Relaxed structures: Amm2 BaTiO3(010) on I-42d CuGaSe2(101)

3 cells of BaTiO3(010) on 2 of CuGaSe2(101), with [001] along [010]; the film is strained by +3.9% and −1.6% in the plane and −0.8% along its normal. The learned potential PET-MAD placed the film on the substrate, for up to three pairs of terminations. DFT then relaxed up to 6 Å on each side of the interface, with the rest of the substrate held and the rest of the film rigid, and the same atoms of each slab alone.

The interface (21 Ba, 20 Cu, 20 Ga, 63 O, 40 Se and 21 Ti atoms), relaxed in r2SCAN+rVV10:
185
Lattice="5.5943 0 0 0 12.3769 0 0 0 57.6" pbc="T T F"
Se 4.212 5.305 6.533
Se 1.415 11.493 6.533
Se 1.314 2.914 7.544
Se 4.111 9.103 7.544
Ga 2.404 0.838 7.721
Ga 5.201 7.027 7.721
Ga 2.785 4.657 8.318
Ga 5.582 10.845 8.318
Se 4.281 0.423 9.097
Se 1.484 6.612 9.097
Cu 0.112 2.336 9.537
Cu 2.91 8.524 9.537
Se 4.198 4.105 10.234
Se 1.401 10.294 10.234
Cu 5.562 5.978 10.85
Cu 2.765 12.167 10.85
Se 1.393 1.666 11.468
Se 4.191 7.855 11.468
Ga 2.797 3.527 12.109
Ga 0 9.715 12.109
Se 1.377 5.39 12.733
Se 4.174 11.579 12.733
Ga 0 1.065 13.357
Ga 2.797 7.253 13.357
Se 4.196 2.938 14
Se 1.399 9.126 14
Cu 0 4.791 14.605
Cu 2.797 10.98 14.605
Se 1.42 0.466 15.228
Se 4.217 6.654 15.228
Cu 2.797 2.329 15.852
Cu 0 8.518 15.852
Se 1.399 4.183 16.457
Se 4.196 10.371 16.457
Ga 2.797 6.055 17.1
Ga 0 12.244 17.1
Se 4.174 1.73 17.723
Se 1.377 7.919 17.723
Ga 0 3.593 18.347
Ga 2.797 9.782 18.347
Se 4.196 5.466 18.99
Se 1.399 11.655 18.99
Cu 2.797 1.131 19.595
Cu 0 7.32 19.595
Se 1.42 2.994 20.218
Se 4.217 9.183 20.218
Cu 2.797 4.858 20.842
Cu 0 11.046 20.842
Se 4.196 0.523 21.447
Se 1.399 6.711 21.447
Ga 0 2.396 22.09
Ga 2.797 8.584 22.09
Se 4.174 4.259 22.714
Se 1.377 10.447 22.714
Ga 0 6.122 23.337
Ga 2.797 12.31 23.337
Se 1.399 1.806 23.98
Se 4.196 7.995 23.98
Cu 2.797 3.66 24.585
Cu 0 9.848 24.585
Se 1.42 5.523 25.209
Se 4.217 11.711 25.209
Cu 2.768 7.405 25.827
Cu 0.067 1.13 25.867
Se 4.232 3 26.344
Se 1.413 9.27 26.464
Ga 5.563 4.886 27.018
Ga 2.825 11.132 27.143
Se 4.245 6.834 27.627
Se 1.332 0.557 27.822
Ga 2.848 2.414 28.221
Ga 0.037 8.715 28.386
Se 1.479 4.358 28.798
Cu 2.488 6.496 29.089
Se 4.255 10.595 29.064
Cu 0.218 0.272 29.993
Cu 3.352 8.675 30.055
Se 4.026 1.88 30.185
Cu 0.09 3.385 30.442
Se 1.122 7.944 30.367
O 0.929 12.228 31.75
O 3.9 8.089 31.85
O 1.081 3.923 31.964
Ba 2.437 5.946 32.837
Ba 2.417 1.792 32.939
Ba 2.46 10.068 32.854
O 5.233 6.025 33.133
Ti 5.114 7.88 33.127
O 5.253 10.2 33.119
O 5.19 1.927 33.229
Ti 5.395 3.768 33.242
Ti 5.43 12.036 33.169
O 3.676 3.989 34.316
O 1.221 8.082 34.29
O 3.738 12.168 34.323
O 1.038 12.183 34.523
O 0.959 3.91 34.63
O 3.951 8.046 34.554
O 2.491 1.938 35.835
Ti 2.538 3.763 35.843
O 2.446 6.07 35.827
Ti 2.472 7.885 35.823
O 2.482 10.179 35.824
Ti 2.561 11.995 35.829
Ba 5.29 1.76 35.905
Ba 5.257 5.927 35.88
Ba 5.297 10.011 35.858
O 3.872 3.937 37.201
O 1.047 8.052 37.22
O 3.868 12.169 37.204
O 1.074 3.922 37.307
O 3.844 8.052 37.266
O 1.066 12.171 37.278
Ba 2.496 1.777 38.653
O 5.262 1.933 38.654
Ti 5.342 3.759 38.653
Ba 2.496 5.902 38.653
O 5.262 6.059 38.654
Ti 5.342 7.885 38.653
Ba 2.496 10.028 38.653
O 5.262 10.184 38.654
Ti 5.342 12.01 38.653
O 1.027 3.937 40.057
O 3.825 3.936 40.064
O 1.027 8.062 40.057
O 3.825 8.062 40.064
O 1.027 12.188 40.057
O 3.825 12.188 40.064
Ba 5.293 1.777 41.466
O 2.465 1.933 41.467
Ti 2.545 3.759 41.466
Ba 5.293 5.902 41.466
O 2.465 6.059 41.467
Ti 2.545 7.885 41.466
Ba 5.293 10.028 41.466
O 2.465 10.184 41.467
Ti 2.545 12.01 41.466
O 1.027 3.936 42.877
O 3.825 3.937 42.87
O 1.027 8.062 42.877
O 3.825 8.062 42.87
O 1.027 12.188 42.877
O 3.825 12.188 42.87
Ba 2.496 1.777 44.279
O 5.262 1.933 44.28
Ti 5.342 3.759 44.279
Ba 2.496 5.902 44.279
O 5.262 6.059 44.28
Ti 5.342 7.885 44.279
Ba 2.496 10.028 44.279
O 5.262 10.184 44.28
Ti 5.342 12.01 44.279
O 1.027 3.937 45.682
O 3.825 3.936 45.69
O 1.027 8.062 45.682
O 3.825 8.062 45.69
O 1.027 12.188 45.682
O 3.825 12.188 45.69
Ba 5.269 1.779 47.06
O 2.464 1.939 47.112
Ti 2.55 3.765 47.111
Ba 5.269 5.905 47.06
O 2.464 6.064 47.112
Ti 2.55 7.891 47.111
Ba 5.269 10.03 47.06
O 2.464 10.19 47.112
Ti 2.55 12.017 47.111
O 0.985 3.92 48.377
O 0.985 8.046 48.377
O 0.985 12.171 48.377
O 3.698 3.959 48.596
O 3.698 8.084 48.596
O 3.698 12.21 48.596
Ti 5.45 3.793 49.783
Ti 5.45 7.919 49.783
Ti 5.45 12.044 49.783
O 5.141 1.923 49.858
O 5.141 6.048 49.858
O 5.141 10.174 49.858
Ba 2.425 1.799 50.062
Ba 2.425 5.924 50.062
Ba 2.425 10.05 50.062
O 1.044 3.931 51.055
O 1.044 8.056 51.055
O 1.044 12.182 51.055

The strained slab of Amm2 BaTiO3(010) alone (21 Ba, 63 O and 21 Ti atoms), relaxed in r2SCAN+rVV10:
105
Lattice="5.5943 0 0 0 12.3769 0 0 0 33.6" pbc="T T F"
O 1.091 3.939 7.239
O 3.856 8.062 7.226
O 1.098 12.187 7.227
Ba 2.445 1.818 8.209
Ba 2.432 5.955 8.231
Ba 2.491 10.057 8.23
O 5.151 1.94 8.417
O 5.254 6.029 8.44
O 5.271 10.172 8.441
Ti 5.467 3.818 8.484
Ti 5.048 7.92 8.493
Ti 5.491 12.05 8.482
O 3.68 3.998 9.645
O 1.23 8.079 9.617
O 3.707 12.169 9.636
O 0.965 3.893 9.925
O 3.941 8.046 9.923
O 0.993 12.211 9.914
O 2.486 1.938 11.142
O 2.467 10.189 11.147
Ti 2.558 12.017 11.146
Ba 5.275 1.79 11.202
Ti 2.542 3.764 11.15
Ba 5.242 5.91 11.203
O 2.425 6.073 11.155
Ti 2.437 7.892 11.175
Ba 5.286 10.042 11.198
O 3.852 3.944 12.527
O 1.028 8.06 12.545
O 3.859 12.184 12.526
O 1.05 3.928 12.624
O 3.823 8.056 12.603
O 1.052 12.184 12.624
Ba 2.479 1.785 13.98
O 5.244 1.942 13.981
Ti 5.324 3.768 13.98
Ba 2.479 5.911 13.98
O 5.244 6.067 13.981
Ti 5.324 7.893 13.98
Ba 2.479 10.037 13.98
O 5.244 10.193 13.981
Ti 5.324 12.019 13.98
O 1.01 3.946 15.383
O 3.807 3.945 15.39
O 1.01 8.071 15.383
O 3.807 8.071 15.39
O 1.01 12.197 15.383
O 3.807 12.196 15.39
Ba 5.276 1.785 16.793
O 2.447 1.942 16.794
Ti 2.527 3.768 16.793
Ba 5.276 5.911 16.793
O 2.447 6.067 16.794
Ti 2.527 7.893 16.793
Ba 5.276 10.037 16.793
O 2.447 10.193 16.794
Ti 2.527 12.019 16.793
O 1.01 3.945 18.203
O 3.807 3.946 18.197
O 1.01 8.071 18.203
O 3.807 8.071 18.197
O 1.01 12.196 18.203
O 3.807 12.197 18.197
Ba 2.479 1.785 19.606
O 5.244 1.942 19.607
Ti 5.324 3.768 19.606
Ba 2.479 5.911 19.606
O 5.244 6.067 19.607
Ti 5.324 7.893 19.606
Ba 2.479 10.037 19.606
O 5.244 10.193 19.607
Ti 5.324 12.019 19.606
O 1.01 3.946 21.009
O 3.807 3.945 21.016
O 1.01 8.071 21.009
O 3.807 8.071 21.016
O 1.01 12.197 21.009
O 3.807 12.196 21.016
Ba 5.251 1.788 22.387
O 2.446 1.947 22.438
Ti 2.533 3.774 22.438
Ba 5.251 5.914 22.387
O 2.446 6.073 22.438
Ti 2.533 7.9 22.438
Ba 5.251 10.039 22.387
O 2.446 10.199 22.438
Ti 2.533 12.025 22.438
O 0.967 3.929 23.704
O 0.967 8.054 23.704
O 0.967 12.18 23.704
O 3.681 3.967 23.923
O 3.681 8.093 23.923
O 3.681 12.219 23.923
Ti 5.432 3.802 25.11
Ti 5.432 7.927 25.11
Ti 5.432 12.053 25.11
O 5.123 1.931 25.185
O 5.123 6.057 25.185
O 5.123 10.183 25.185
Ba 2.407 1.807 25.389
Ba 2.407 5.933 25.389
Ba 2.407 10.059 25.389
O 1.027 3.939 26.382
O 1.027 8.065 26.382
O 1.027 12.191 26.382

The interface (21 Ba, 20 Cu, 20 Ga, 63 O, 40 Se and 21 Ti atoms), relaxed in r2SCAN+rVV10:
185
Lattice="5.5943 0 0 0 12.3769 0 0 0 57.6" pbc="T T F"
Se 3.815 1.667 6.537
Se 1.018 7.855 6.537
Cu 5.514 0.382 7.228
Cu 2.717 6.571 7.228
Cu 5.272 2.949 7.823
Cu 2.475 9.137 7.823
Se 4.3 5.226 8.12
Se 1.503 11.415 8.12
Ga 2.882 1.01 8.629
Ga 0.085 7.199 8.629
Se 1.42 2.841 9.374
Se 4.217 9.029 9.374
Ga 2.802 4.752 9.97
Ga 0.004 10.941 9.97
Se 4.192 0.419 10.609
Se 1.395 6.607 10.609
Cu 5.589 2.265 11.212
Cu 2.792 8.454 11.212
Se 4.217 4.126 11.836
Se 1.42 10.314 11.836
Cu 0 5.989 12.46
Cu 2.797 12.177 12.46
Se 1.399 1.654 13.064
Se 4.196 7.842 13.064
Ga 2.797 3.527 13.707
Ga 0 9.715 13.707
Se 1.377 5.39 14.331
Se 4.174 11.579 14.331
Ga 0 1.065 14.955
Ga 2.797 7.253 14.955
Se 4.196 2.938 15.598
Se 1.399 9.126 15.598
Cu 0 4.791 16.202
Cu 2.797 10.98 16.202
Se 1.42 0.466 16.826
Se 4.217 6.654 16.826
Cu 2.797 2.329 17.45
Cu 0 8.518 17.45
Se 1.399 4.183 18.054
Se 4.196 10.371 18.054
Ga 2.797 6.055 18.697
Ga 0 12.244 18.697
Se 4.174 1.73 19.321
Se 1.377 7.919 19.321
Ga 0 3.593 19.945
Ga 2.797 9.782 19.945
Se 4.196 5.466 20.588
Se 1.399 11.655 20.588
Cu 2.797 1.131 21.192
Cu 0 7.32 21.192
Se 1.42 2.994 21.816
Se 4.217 9.183 21.816
Cu 2.797 4.858 22.44
Cu 0 11.046 22.44
Se 4.196 0.523 23.044
Se 1.399 6.711 23.044
Ga 0 2.396 23.688
Ga 2.797 8.584 23.688
Se 4.174 4.259 24.311
Se 1.377 10.447 24.311
Ga 0 6.122 24.935
Ga 2.797 12.31 24.935
Se 1.393 1.792 25.59
Se 4.185 7.971 25.583
Cu 2.756 3.681 26.185
Cu 5.572 9.834 26.17
Se 4.232 11.733 26.765
Se 1.37 5.524 26.854
Cu 0.126 1.106 27.538
Cu 2.886 7.31 27.495
Se 4.278 3.015 27.922
Se 1.443 9.167 27.94
Ga 2.823 11.03 28.595
Ga 5.449 5.006 28.722
Ga 2.438 2.542 29.281
Se 1.361 0.468 29.497
Se 4.149 6.829 29.471
Ga 0.104 8.66 29.88
Se 4.359 10.542 30.28
Se 1.383 4.322 30.43
O 0.922 8.569 31.557
O 4.032 4.394 31.929
O 3.903 0.444 32
Ba 2.675 6.45 32.747
Ba 2.541 10.629 32.889
Ba 2.61 2.366 32.98
Ti 5.274 4.273 33.117
O 5.44 6.571 33.097
O 5.467 10.812 33.138
Ti 5.179 0.278 33.164
O 5.529 2.408 33.171
Ti 5.547 8.402 33.175
O 3.947 8.628 34.188
O 1.443 4.55 34.337
O 1.406 0.345 34.395
O 1.235 8.577 34.434
O 4.174 4.428 34.594
O 4.122 0.366 34.655
Ti 2.564 0.161 35.831
O 2.638 2.493 35.846
Ti 2.598 4.312 35.812
O 2.71 6.644 35.804
Ba 5.426 10.604 35.835
O 2.654 10.682 35.824
Ba 5.441 2.325 35.902
Ba 5.474 6.41 35.855
Ti 2.654 8.446 35.861
O 1.269 0.332 37.233
O 1.278 4.506 37.211
O 1.31 8.579 37.213
O 4.109 8.591 37.195
O 4.068 0.335 37.321
O 4.081 4.488 37.304
Ti 5.393 0.179 38.651
Ba 2.645 2.322 38.651
O 5.473 2.479 38.652
Ti 5.393 4.305 38.651
Ba 2.645 6.448 38.651
O 5.473 6.605 38.652
Ti 5.393 8.431 38.651
Ba 2.645 10.574 38.651
O 5.473 10.73 38.652
O 1.316 0.356 40.062
O 4.114 0.357 40.055
O 1.316 4.482 40.062
O 4.114 4.483 40.055
O 1.316 8.608 40.062
O 4.114 8.608 40.055
Ti 2.596 0.179 41.464
Ba 5.442 2.322 41.464
O 2.676 2.479 41.465
Ti 2.596 4.305 41.464
Ba 5.442 6.448 41.464
O 2.676 6.605 41.465
Ti 2.596 8.431 41.464
Ba 5.442 10.574 41.464
O 2.676 10.73 41.465
O 1.317 0.357 42.867
O 4.114 0.356 42.874
O 1.317 4.483 42.867
O 4.114 4.482 42.874
O 1.317 8.608 42.867
O 4.114 8.608 42.874
Ti 5.393 0.179 44.277
Ba 2.645 2.322 44.277
O 5.473 2.479 44.278
Ti 5.393 4.305 44.277
Ba 2.645 6.448 44.277
O 5.473 6.605 44.278
Ti 5.393 8.431 44.277
Ba 2.645 10.574 44.277
O 5.473 10.73 44.278
O 1.316 0.356 45.687
O 4.114 0.357 45.68
O 1.316 4.482 45.687
O 4.114 4.483 45.68
O 1.316 8.608 45.687
O 4.114 8.608 45.68
Ti 2.591 0.186 47.109
Ba 5.466 2.325 47.058
O 2.677 2.485 47.109
Ti 2.591 4.311 47.109
Ba 5.466 6.451 47.058
O 2.677 6.61 47.109
Ti 2.591 8.437 47.109
Ba 5.466 10.576 47.058
O 2.677 10.736 47.109
O 4.156 0.34 48.375
O 4.156 4.466 48.375
O 4.156 8.592 48.375
O 1.442 0.379 48.594
O 1.442 4.504 48.594
O 1.442 8.63 48.594
Ti 5.285 0.213 49.781
Ti 5.285 4.339 49.781
Ti 5.285 8.464 49.781
O 0 2.469 49.856
O 0 6.594 49.856
O 0 10.72 49.856
Ba 2.717 2.345 50.06
Ba 2.717 6.47 50.06
Ba 2.717 10.596 50.06
O 4.097 0.351 51.053
O 4.097 4.477 51.053
O 4.097 8.602 51.053
